Relaxed point defects in Nd2MgTiO6 (P21/c)

Each is one defect in a periodic cell, named by the atoms that it adds and removes. Nearby atoms may have rearranged, and its site needn't be the most stable one. Unless it was free, the lattice is the bulk crystal's, which may come from another functional.

One interstitial H atom (HMg2Nd4O12Ti2, net moment 1 μB), relaxed in r2SCAN with the lattice free:
21
Lattice="5.478 0.023 0.0219 0.0238 5.7896 0.0048 0.0345 0.0067 7.7497" pbc="T T T"
Mg 0.064 5.609 0.037
O 3.879 1.173 0.373
O 4.325 3.968 0.382
O 2.248 3.027 1.839
O 0.546 0.104 1.936
Nd 5.44 2.502 2.001
Nd 2.863 5.367 2.036
O 3.821 1.114 3.502
O 4.416 4.033 3.51
Mg 2.764 2.86 3.857
Ti 5.494 5.792 3.879
O 1.092 1.722 4.221
O 1.685 4.619 4.183
Nd 2.59 0.365 5.675
Nd 0.074 3.282 5.676
O 4.985 5.672 5.828
O 3.322 2.65 5.899
H 4.308 1.421 7.27
O 1.727 4.557 7.29
O 1.184 1.789 7.351
Ti 2.662 3.013 7.703
